Relaxed structures from a DFT study of these cases:
- an inhibitor layer of hexamethyldisilazane (bound by SiMe3(NHSiMe3) → Si2C6H18N* + ½ H2) on bare TiN(100)
- a full inhibitor layer of hexamethyldisilazane (bound by SiMe3(NHSiMe3) → Si2C6H18N* + ½ H2) on bare TiN(100)

They can include metastable forms and reference structures, such as a clean host or a free molecule. Learned potentials proposed many of the starting structures, and made any amorphous part.

A slab (C12H36N82Si4Ti80), relaxed in r2SCAN+rVV10 with the first 80 atoms held:
214
Lattice="13.3585 0 0 0 13.3585 0 0 0 25" pbc="T T F"
N 0 0 6
N 6.679 0 6
Ti 4.676 0.668 6
Ti 11.355 0.668 6
N 2.672 1.336 6
N 9.351 1.336 6
Ti 0.668 2.004 6
Ti 7.347 2.004 6
N 5.343 2.672 6
N 12.023 2.672 6
Ti 3.34 3.34 6
Ti 10.019 3.34 6
N 1.336 4.008 6
N 8.015 4.008 6
Ti 6.011 4.676 6
Ti 12.691 4.676 6
N 4.008 5.343 6
N 10.687 5.343 6
Ti 2.004 6.011 6
Ti 8.683 6.011 6
N 0 6.679 6
N 6.679 6.679 6
Ti 4.676 7.347 6
Ti 11.355 7.347 6
N 2.672 8.015 6
N 9.351 8.015 6
Ti 0.668 8.683 6
Ti 7.347 8.683 6
N 5.343 9.351 6
N 12.023 9.351 6
Ti 3.34 10.019 6
Ti 10.019 10.019 6
N 1.336 10.687 6
N 8.015 10.687 6
Ti 6.011 11.355 6
Ti 12.691 11.355 6
N 4.008 12.023 6
N 10.687 12.023 6
Ti 2.004 12.691 6
Ti 8.683 12.691 6
Ti 0 0 8.112
Ti 6.679 0 8.112
N 4.676 0.668 8.112
N 11.355 0.668 8.112
Ti 2.672 1.336 8.112
Ti 9.351 1.336 8.112
N 0.668 2.004 8.112
N 7.347 2.004 8.112
Ti 5.343 2.672 8.112
Ti 12.023 2.672 8.112
N 3.34 3.34 8.112
N 10.019 3.34 8.112
Ti 1.336 4.008 8.112
Ti 8.015 4.008 8.112
N 6.011 4.676 8.112
N 12.691 4.676 8.112
Ti 4.008 5.343 8.112
Ti 10.687 5.343 8.112
N 2.004 6.011 8.112
N 8.683 6.011 8.112
Ti 0 6.679 8.112
Ti 6.679 6.679 8.112
N 4.676 7.347 8.112
N 11.355 7.347 8.112
Ti 2.672 8.015 8.112
Ti 9.351 8.015 8.112
N 0.668 8.683 8.112
N 7.347 8.683 8.112
Ti 5.343 9.351 8.112
Ti 12.023 9.351 8.112
N 3.34 10.019 8.112
N 10.019 10.019 8.112
Ti 1.336 10.687 8.112
Ti 8.015 10.687 8.112
N 6.011 11.355 8.112
N 12.691 11.355 8.112
Ti 4.008 12.023 8.112
Ti 10.687 12.023 8.112
N 2.004 12.691 8.112
N 8.683 12.691 8.112
N 6.676 0.005 10.24
N 13.356 0.005 10.244
Ti 4.639 0.679 10.245
Ti 11.323 0.671 10.236
Ti 0.704 1.993 10.245
Ti 7.379 2 10.236
N 5.346 2.667 10.244
N 12.026 2.666 10.24
Ti 3.321 3.315 10.239
Ti 9.993 3.307 10.24
N 1.334 4.002 10.237
N 8.012 4.004 10.23
Ti 6.016 4.661 10.232
Ti 12.696 4.669 10.222
N 4.007 5.335 10.243
N 10.686 5.332 10.237
Ti 1.999 5.997 10.222
Ti 8.679 5.996 10.214
N -0.001 6.677 10.235
N 6.678 6.675 10.234
Ti 4.674 7.35 10.217
Ti 11.355 7.348 10.217
N 2.672 8.015 10.236
N 9.351 8.015 10.234
Ti 0.669 8.68 10.218
Ti 7.347 8.682 10.217
N 5.344 9.353 10.235
N 12.024 9.355 10.234
Ti 3.344 10.033 10.222
Ti 10.023 10.034 10.214
N 1.336 10.695 10.243
N 8.016 10.698 10.237
Ti 6.005 11.362 10.222
Ti 12.686 11.369 10.232
N 4.01 12.028 10.237
N 10.69 12.026 10.23
Ti 2.022 12.715 10.239
Ti 8.709 12.723 10.24
N 2.672 1.336 10.279
N 9.351 1.336 10.274
Ti 0.02 0.002 12.247
Ti 6.702 0.004 12.223
Ti 5.323 2.669 12.246
Ti 12 2.668 12.223
Ti 4.014 5.36 12.228
Ti 10.697 5.361 12.216
Ti 0.002 6.685 12.226
Ti 6.678 6.684 12.223
Ti 2.672 8.015 12.226
Ti 9.351 8.015 12.219
Ti 5.342 9.345 12.226
Ti 12.024 9.346 12.223
Ti 1.329 10.67 12.228
Ti 8.005 10.669 12.216
N 11.352 0.676 12.346
N 7.35 1.996 12.346
Ti 1.335 4.011 12.268
Ti 8.012 4.006 12.263
N 8.688 6.027 12.347
N 10.014 10.003 12.347
Ti 4.008 12.019 12.268
Ti 10.69 12.025 12.263
N 4.678 0.667 12.372
N 0.666 2.004 12.372
N 3.348 3.349 12.364
N 10.024 3.338 12.381
N 6.002 4.683 12.371
N 12.675 4.682 12.355
N 2.005 6.019 12.377
N 4.675 7.348 12.387
N 11.354 7.347 12.387
N 0.668 8.682 12.387
N 7.348 8.683 12.387
N 3.338 10.011 12.377
N 6.027 11.348 12.355
N 12.7 11.347 12.371
N 1.995 12.681 12.364
N 8.678 12.692 12.381
Ti 2.672 1.336 12.597
Ti 9.351 1.336 12.658
H 8.634 4.797 14.279
H 10.067 11.233 14.279
H 7.248 3.629 14.389
H 0.215 4.021 14.383
H 5.128 12.01 14.382
H 11.455 12.4 14.39
H 2.011 4.137 14.515
H 3.332 11.893 14.517
H 5.171 2.68 14.604
H 0.173 13.35 14.604
N 2.672 1.336 14.678
N 9.351 1.336 14.734
H 12.298 1.285 14.726
H 6.404 1.386 14.726
H 11.319 3.925 14.925
C 8.094 4.085 14.913
C 10.608 11.944 14.913
H 7.382 12.106 14.926
C 1.086 3.8 15.007
C 4.258 12.23 15.007
C 13.183 0.854 15.197
C 5.519 1.818 15.197
Si 4.033 0.685 15.498
Si 1.31 1.987 15.498
Si 9.228 2.793 15.672
H 7.635 4.707 15.687
H 11.066 11.322 15.687
Si 9.475 13.237 15.672
C 10.886 3.65 15.893
H 0.979 4.444 15.884
H 4.366 11.586 15.884
C 7.816 12.381 15.894
H 12.847 0.416 16.142
H 5.855 2.256 16.142
H 11.614 3.023 16.412
H 7.088 13.009 16.413
H 10.768 4.571 16.473
H 7.934 11.46 16.474
C 10.213 0.083 17.405
C 3.997 0.547 17.376
C 1.346 2.125 17.376
C 8.49 2.589 17.405
H 10.938 0.896 17.483
H 7.765 1.777 17.483
H 4.959 0.093 17.643
H 0.384 2.579 17.643
H 7.963 3.514 17.654
H 10.741 12.517 17.654
H 2.126 2.79 17.751
H 3.217 13.241 17.752
H 1.414 1.177 17.906
H 3.929 1.496 17.906
H 9.458 0.24 18.173
H 9.246 2.432 18.173
